Relaxed surfaces of La4N39Ti26 (P-1)

Miller indices refer to the conventional cell with roughly a = 5.2 Å, b = 19.7 Å, c = 12.3 Å, alpha = 43.5°, beta = 90.1°, gamma = 97.6°. A slab's termination, or an adsorbate's site, needn't be the most stable one. Unless it was free, the lattice is the bulk crystal's, which may come from another functional.

A (001) slab (8 La, 78 N and 52 Ti atoms), relaxed in r2SCAN:
138
Lattice="5.1997 0 0 2.5976 19.5147 0 0 0 32.4542" pbc="T T F"
La 2.657 7.52 8.227
La 2.643 16.553 8.222
N 1.769 6.112 9.736
N 1.767 8.928 9.737
N 1.73 12.016 9.749
N 6.967 15.124 9.721
N 6.967 17.94 9.739
N 4.334 1.495 9.767
N 1.737 3.037 9.766
N 4.33 4.564 9.803
N 4.281 7.516 9.761
N 4.334 10.474 9.802
N 4.335 13.562 9.781
N 4.279 16.533 9.754
N 4.328 19.488 9.804
Ti 3.467 0.035 10.591
Ti 0.874 1.542 10.589
Ti 3.484 3.003 10.588
Ti 0.867 4.486 10.597
Ti 6.071 10.541 10.583
Ti 3.485 12.025 10.588
Ti 6.085 13.501 10.57
Ti 3.497 5.945 10.812
Ti 6.035 7.513 10.807
Ti 3.505 9.092 10.831
Ti 3.494 14.937 10.792
Ti 6.005 16.536 10.8
Ti 3.508 18.115 10.815
N 2.621 1.502 12.007
N 5.223 3.024 11.981
N 2.6 4.536 12.028
N 5.184 6.039 12.046
N 5.181 8.991 12.042
N 2.599 10.505 12.003
N 5.219 12.033 11.982
N 2.604 13.54 11.962
N 5.185 15.05 12.027
N 5.185 18.003 12.02
N 2.598 19.503 12.031
N 2.562 7.508 12.084
N 2.562 16.526 12.112
Ti 1.708 11.988 13.236
Ti 4.317 1.493 13.272
Ti 1.747 3.018 13.28
Ti 4.329 4.511 13.349
Ti 4.374 13.493 13.319
Ti 1.731 0.053 13.355
Ti 1.726 6.009 13.397
Ti 4.333 7.511 13.419
Ti 1.71 9.031 13.354
Ti 6.912 15.055 13.377
Ti 4.284 16.491 13.415
Ti 6.951 18.018 13.385
Ti 4.334 10.521 13.454
N 6.066 10.54 14.206
N 3.44 12.065 14.245
N 0.843 1.552 14.254
N 3.51 3.005 14.252
N 0.835 4.45 14.284
N 3.439 6.044 14.329
N 6.1 7.512 14.339
N 3.439 8.986 14.323
N 6.099 13.512 14.251
N 3.434 14.958 14.304
N 6.026 16.563 14.336
N 3.505 18.035 14.325
N 6.037 19.505 14.288
La 5.182 2.955 16.189
La 2.577 13.385 16.176
La 2.586 7.613 16.278
La 5.18 18.042 16.265
N 1.658 2.963 18.129
N 4.337 4.435 18.119
N 1.723 12.012 18.131
N 4.262 13.485 18.115
N 6.923 14.953 18.125
N 4.325 1.493 18.166
N 1.728 6.04 18.15
N 4.264 7.486 18.203
N 1.722 8.933 18.209
N 4.296 10.458 18.249
N 4.327 16.548 18.171
N 6.852 17.993 18.202
N 4.32 19.446 18.201
Ti 0.878 4.507 19.039
Ti 6.028 10.477 19.001
Ti 6.029 13.487 19.036
Ti 0.834 1.43 19.099
Ti 3.411 2.98 19.069
Ti 3.45 5.942 19.077
Ti 5.989 7.505 19.135
Ti 3.452 11.966 19.1
Ti 3.436 14.989 19.057
Ti 6.033 16.486 19.105
Ti 3.454 9.01 19.218
Ti 3.415 17.98 19.174
Ti 6.045 19.505 19.183
N 2.601 4.472 20.342
N 2.564 1.495 20.423
N 5.177 2.995 20.435
N 5.178 5.948 20.427
N 5.181 12.007 20.412
N 2.601 13.49 20.37
N 5.178 14.959 20.408
N 2.563 16.462 20.426
N 7.742 19.496 20.448
N 2.559 7.458 20.492
N 5.143 8.965 20.473
N 2.564 10.493 20.451
N 5.139 17.974 20.474
Ti 1.655 2.883 21.64
Ti 1.657 11.905 21.623
Ti 4.327 13.485 21.648
Ti 6.865 15.053 21.642
Ti 4.357 4.462 21.654
Ti 1.668 6.061 21.662
Ti 4.297 1.448 21.864
Ti 4.277 7.497 21.884
Ti 1.678 8.972 21.866
Ti 4.291 10.457 21.871
Ti 4.296 16.512 21.857
Ti 6.878 17.995 21.866
Ti 4.289 19.456 21.865
N 0.834 1.51 22.651
N 3.395 3.058 22.715
N 0.883 4.465 22.7
N 3.396 5.874 22.733
N 6.027 7.435 22.673
N 3.432 8.982 22.705
N 6.028 10.524 22.652
N 3.396 12.07 22.717
N 6.081 13.482 22.693
N 3.394 14.885 22.719
N 6.032 16.434 22.651
N 3.426 17.961 22.688
N 6.028 19.503 22.688
La 2.52 4.445 24.232
La 2.506 13.478 24.227

A (001) slab (8 La, 78 N and 52 Ti atoms), relaxed in r2SCAN with the first 56 atoms held:
138
Lattice="5.1997 0 0 2.5976 19.5147 0 0 0 30.5237" pbc="T T F"
N 3.481 -0.001 12.299
N 0.85 1.551 12.364
N 3.516 3.011 12.356
N 0.851 4.465 12.364
N 3.447 6.051 12.365
N 6.12 7.514 12.359
N 3.449 8.975 12.355
N 6.05 10.551 12.361
N 3.517 12.015 12.365
N 6.048 13.475 12.368
N 3.45 15.055 12.365
N 6.114 16.508 12.357
N 3.45 17.969 12.365
La 5.2 2.922 14.29
La 2.611 7.502 14.291
La 5.187 12.013 14.3
La 2.597 16.592 14.301
N 4.348 1.546 16.226
N 1.683 3.007 16.234
N 4.347 4.459 16.226
N 1.749 6.04 16.223
N 4.281 7.5 16.226
N 1.747 8.963 16.23
N 4.348 10.54 16.236
N 1.677 12.001 16.232
N 4.35 13.463 16.226
N 6.946 15.05 16.227
N 4.282 16.504 16.235
N 6.948 17.964 16.227
N 1.719 0.001 16.292
Ti 6.057 19.505 17.049
Ti 0.874 1.479 17.197
Ti 3.441 2.996 17.172
Ti 0.86 4.507 17.163
Ti 3.465 5.988 17.17
Ti 6.046 7.497 17.168
Ti 3.471 9.018 17.189
Ti 6.063 10.483 17.168
Ti 3.439 12.008 17.19
Ti 6.087 13.539 17.167
Ti 3.468 14.978 17.157
Ti 6.022 16.526 17.175
Ti 3.487 18.041 17.201
N 5.195 -0.001 18.505
N 2.597 1.508 18.501
N 5.186 3.011 18.507
N 2.591 4.501 18.5
N 5.19 5.998 18.494
N 2.595 7.488 18.487
N 5.184 8.991 18.493
N 2.586 10.5 18.489
N 5.179 12.007 18.523
N 2.592 13.509 18.458
N 5.189 15.007 18.497
N 2.586 16.504 18.536
N 5.199 18.007 18.471
N 1.733 0.001 7.928
N 4.338 1.502 7.919
N 1.739 3.002 7.917
N 4.337 4.509 7.912
N 1.739 6.005 7.908
N 4.341 7.508 7.909
N 1.739 9.011 7.908
N 4.339 10.509 7.908
N 1.741 12.011 7.911
N 4.338 13.512 7.909
N 6.935 15.008 7.913
N 4.336 16.514 7.917
N 6.936 18.014 7.919
Ti 3.467 0 8.714
Ti 0.868 1.505 8.735
Ti 3.478 3.007 8.714
Ti 0.87 4.506 8.711
Ti 3.469 6.013 8.711
Ti 6.078 7.508 8.706
Ti 3.47 9.005 8.704
Ti 6.07 10.512 8.707
Ti 3.476 12.009 8.71
Ti 6.067 13.503 8.714
Ti 3.467 15.011 8.714
Ti 6.075 16.509 8.715
Ti 3.465 18.01 8.735
N 0.009 0.002 10.141
N 5.209 3.014 10.118
N 2.608 4.511 10.147
N 5.208 6.011 10.147
N 2.608 7.511 10.126
N 5.207 9.012 10.146
N 2.608 10.514 10.146
N 5.207 12.013 10.13
N 2.608 13.512 10.149
N 5.207 15.01 10.148
N 2.609 16.506 10.118
N 2.596 1.506 10.151
N 5.195 18.012 10.151
Ti 4.322 1.48 11.354
Ti 1.763 3.001 11.384
Ti 4.331 4.524 11.393
Ti 1.728 5.988 11.382
Ti 4.358 7.512 11.377
Ti 1.73 9.027 11.377
Ti 4.33 10.499 11.377
Ti 1.756 12.014 11.385
Ti 4.328 13.537 11.385
Ti 6.93 14.998 11.394
Ti 4.362 16.521 11.387
Ti 6.921 18.039 11.356
Ti 1.738 0.003 11.5
Ti 4.313 1.479 19.738
Ti 1.71 5.966 19.744
Ti 4.344 7.491 19.741
Ti 1.684 9.03 19.744
Ti 1.67 11.954 19.742
Ti 4.359 13.495 19.738
Ti 6.961 18.026 19.739
Ti 1.725 0.039 19.773
Ti 1.753 3.002 19.764
Ti 4.313 4.509 19.757
Ti 6.895 15.064 19.752
Ti 4.291 16.482 19.766
Ti 4.316 10.502 19.949
N 6.05 10.497 20.709
N 0.828 1.556 20.822
N 3.53 2.997 20.823
N 0.824 4.436 20.82
N 3.42 6.062 20.82
N 6.122 7.484 20.803
N 3.426 8.93 20.826
N 3.426 12.073 20.826
N 6.119 13.517 20.795
N 3.42 14.945 20.812
N 6.022 16.566 20.813
N 3.534 18.013 20.817
N 6.023 19.45 20.818
La 5.186 2.998 22.391
La 2.574 7.475 22.367
La 2.572 13.527 22.359
La 5.207 17.996 22.386
